Relaxed structures: Fm-3m RbI(100) on R-3 BaSnF6(10-10)

2 cells of RbI(100) on 1 of BaSnF6(10-10), with [010] along [0001]; the film is strained by +0.1% and +0.0% in the plane and +0.3% along its normal. The learned potential PET-MAD placed the film on the substrate, for up to three pairs of terminations. DFT then relaxed up to 6 Å on each side of the interface, with the rest of the substrate held and the rest of the film rigid, and the same atoms of each slab alone.

The interface (9 Ba, 54 F, 10 I, 10 Rb and 9 Sn atoms), relaxed in r2SCAN+rVV10:
92
Lattice="7.3183 0 0 0 7.32 0 0 0 50.4" pbc="T T F"
F 4.751 7.032 6.792
F 0.139 1.068 7.147
F 0.073 5.905 7.867
Sn 6.116 0.057 8.168
Ba 2.408 7.28 8.378
F 4.872 1.552 8.647
F 7.182 3.288 8.973
F 2.455 4.726 9.197
F 4.919 6.193 9.275
F 7.251 0.455 9.771
F 2.405 2.183 9.849
Sn 1.196 3.681 10.334
Ba 4.909 3.658 10.413
F 0.045 5.209 10.822
F 2.436 6.918 11.041
F 4.852 1.095 11.422
F 0.043 2.609 11.543
F 2.478 4.051 11.8
F 4.881 5.833 12.126
Sn 3.655 0.002 12.55
Ba 7.302 0.028 12.492
F 2.428 1.502 12.926
F 4.867 3.245 13.157
F 0.012 4.747 13.545
F 2.428 6.233 13.645
F 4.891 0.415 14.033
F 0.012 2.158 14.264
Ba 2.439 3.66 14.652
Sn 6.099 3.66 14.652
F 4.867 5.162 15.04
F 7.307 6.905 15.27
F 2.451 1.087 15.658
F 4.867 2.573 15.758
F 0.012 4.075 16.146
F 2.451 5.818 16.377
Sn 1.22 0 16.765
Ba 4.879 0 16.765
F 7.307 1.502 17.153
F 2.428 3.245 17.383
F 4.891 4.747 17.771
F 7.307 6.233 17.872
F 2.451 0.415 18.259
F 4.891 2.158 18.49
Ba 0 3.66 18.878
Sn 3.659 3.66 18.878
F 2.428 5.162 19.266
F 4.867 6.905 19.496
F 0.012 1.087 19.884
F 2.428 2.573 19.985
F 4.891 4.075 20.372
F 7.317 5.821 20.619
Sn 6.094 0.005 20.983
Ba 2.437 7.298 20.997
F 4.87 1.502 21.365
F 7.278 3.268 21.729
F 2.408 4.699 21.992
F 4.876 6.229 22.08
F 7.291 0.408 22.5
F 2.397 2.1 22.698
Ba 4.861 3.651 23.091
Sn 1.249 3.626 23.186
F 0.06 5.122 23.71
F 2.446 6.853 23.672
F 4.828 1.12 24.136
F 0.019 2.575 24.35
F 2.57 3.987 24.571
F 4.911 5.775 24.762
Ba 0.02 0.045 25.224
Sn 3.643 7.236 25.199
F 2.397 1.374 25.634
F 2.421 6.121 26.257
F 4.975 0.315 26.596
Rb 1.491 3.927 28.082
I 5.077 3.91 28.511
I 0.746 0.314 28.786
Rb 4.444 0.23 29.175
I 1.245 3.841 32.249
Rb 4.901 3.833 32.325
Rb 1.067 0.178 32.453
I 4.741 0.17 32.617
I 1.155 0.163 36.098
Rb 4.814 0.163 36.098
Rb 1.155 3.823 36.098
I 4.814 3.823 36.098
Rb 1.166 0.172 39.768
I 4.81 0.164 39.761
I 1.151 3.824 39.761
Rb 4.825 3.832 39.768
I 1.155 0.165 43.437
Rb 4.816 0.165 43.413
Rb 1.156 3.825 43.413
I 4.814 3.825 43.437

The strained slab of Fm-3m RbI(100) alone (10 I and 10 Rb atoms), relaxed in r2SCAN+rVV10:
20
Lattice="7.3183 0 0 0 7.32 0 0 0 28" pbc="T T F"
Rb 4.724 0.148 6.703
I 1.061 0.151 6.658
Rb 1.068 3.809 6.707
I 4.721 3.808 6.661
Rb 1.063 0.134 10.333
I 4.718 0.142 10.342
I 1.06 3.798 10.347
Rb 4.724 3.795 10.333
I 1.052 0.128 14.002
Rb 4.711 0.128 14.002
Rb 1.052 3.788 14.002
I 4.711 3.788 14.002
Rb 1.063 0.137 17.673
I 4.706 0.129 17.666
I 1.047 3.789 17.666
Rb 4.722 3.797 17.673
I 1.052 0.13 21.342
Rb 4.712 0.13 21.317
Rb 1.053 3.79 21.317
I 4.711 3.79 21.342
